Relaxed surfaces of BaTaN2 (P4/nmm)

Miller indices refer to the conventional cell with roughly a = 4.0 Å, c = 8.2 Å. A slab's termination, or an adsorbate's site, needn't be the most stable one. Unless it was free, the lattice is the bulk crystal's, which may come from another functional.

A (001) slab (4 Ba, 8 N and 4 Ta atoms), relaxed in r2SCAN+rVV10:
16
Lattice="4.0629 0 0 0 4.0629 0 0 0 29.7818" pbc="T T F"
Ba 1.016 1.016 7.733
N 3.047 3.047 8.337
Ta 3.047 3.047 10.177
N 3.047 1.016 10.887
N 1.016 3.047 10.887
Ta 1.016 1.016 11.423
N 1.016 1.016 13.302
Ba 3.047 3.047 13.656
Ba 1.016 1.016 16.126
N 3.047 3.047 16.48
Ta 3.047 3.047 18.358
N 3.047 1.016 18.895
N 1.016 3.047 18.895
Ta 1.016 1.016 19.605
N 1.016 1.016 21.445
Ba 3.047 3.047 22.049

A (001) slab with N4Ta2 beyond the crystal's formula (6 Ba, 16 N and 8 Ta atoms), relaxed in r2SCAN+rVV10:
30
Lattice="4.0629 0 0 0 8.1257 0 0 0 29.7818" pbc="T T F"
Ba 1.016 3.025 7.727
N 3.047 4.667 8.422
N 3.047 1.394 8.469
Ta 3.047 1.057 10.215
Ta 3.047 5.027 10.165
N 3.047 7.084 10.677
N 1.016 1.067 10.942
N 1.016 5.003 10.871
N 3.047 3.072 11.147
Ta 1.016 7.12 11.324
Ta 1.016 3.02 11.571
N 1.016 7.108 13.187
N 1.016 3.021 13.443
Ba 3.047 5.086 13.592
Ba 3.047 0.997 13.721
Ba 1.016 7.129 16.061
Ba 1.016 3.04 16.19
N 3.047 5.105 16.339
N 3.047 1.018 16.595
Ta 3.047 5.105 18.21
Ta 3.047 1.005 18.458
N 1.016 5.054 18.635
N 3.047 7.059 18.84
N 3.047 3.122 18.911
N 1.016 1.042 19.105
Ta 1.016 3.099 19.617
Ta 1.016 7.068 19.567
N 1.016 6.732 21.313
N 1.016 3.459 21.36
Ba 3.047 5.1 22.055
